Relaxed crystal structures

Mg2Ni2Ga (C2/c), relaxed in r2SCAN:
{"group": "C2/c", "cell": {"a": 8.815, "b": 5.03, "c": 6.995, "beta": 104.15}, "sites": [["Mg", "8f", 0.1518, 0.137, 0.1503], ["Ni", "8f", 0.1327, 0.3598, 0.5009], ["Ga", "4e", 0, 0.6493, 0.25]]}

Mg2Pd2Ga (Immm), relaxed in r2SCAN:
{"group": "Immm", "cell": {"a": 4.063, "b": 5.543, "c": 7.672}, "sites": [["Mg", "4i", 0, 0, 0.3071], ["Pd", "4g", 0, 0.2579, 0], ["Ga", "2b", 0, 0.5, 0.5]]}

Mg2Pd2Ga (C2/c), relaxed in r2SCAN:
{"group": "C2/c", "cell": {"a": 9.684, "b": 5.162, "c": 7.155, "beta": 106.12}, "sites": [["Mg", "8f", 0.1591, 0.1392, 0.152], ["Pd", "8f", 0.1253, 0.3608, 0.4966], ["Ga", "4e", 0, 0.6893, 0.25]]}

Mg2PtSi2 (C2/m), relaxed in r2SCAN:
{"group": "C2/m", "cell": {"a": 9.504, "b": 4.107, "c": 9.706, "beta": 115.9}, "sites": [["Mg", "4i", 0.0035, 0, 0.3194], ["Mg", "4i", 0.1923, 0, 0.1102], ["Pt", "4i", 0.2759, 0, 0.6606], ["Si", "4i", 0.3606, 0, 0.447], ["Si", "4i", 0.4779, 0, 0.1103]]}

Mg2Pt2Ga (Immm), relaxed in r2SCAN:
{"group": "Immm", "cell": {"a": 4.071, "b": 5.511, "c": 7.689}, "sites": [["Mg", "4i", 0, 0, 0.3078], ["Pt", "4g", 0, 0.26, 0], ["Ga", "2b", 0, 0.5, 0.5]]}

Sc2Mg2Rh (I4/mmm), relaxed in r2SCAN:
{"group": "I4/mmm", "cell": {"a": 3.211, "c": 19.903}, "sites": [["Sc", "4e", 0, 0, 0.4195], ["Mg", "4e", 0, 0, 0.1972], ["Rh", "2a", 0, 0, 0]]}

Mg2Pt2Ga (C2/c), relaxed in r2SCAN:
{"group": "C2/c", "cell": {"a": 9.652, "b": 5.089, "c": 7.366, "beta": 105.1}, "sites": [["Mg", "8f", 0.1561, 0.1443, 0.1551], ["Pt", "8f", 0.1289, 0.3579, 0.5047], ["Ga", "4e", 0, 0.6657, 0.25]]}
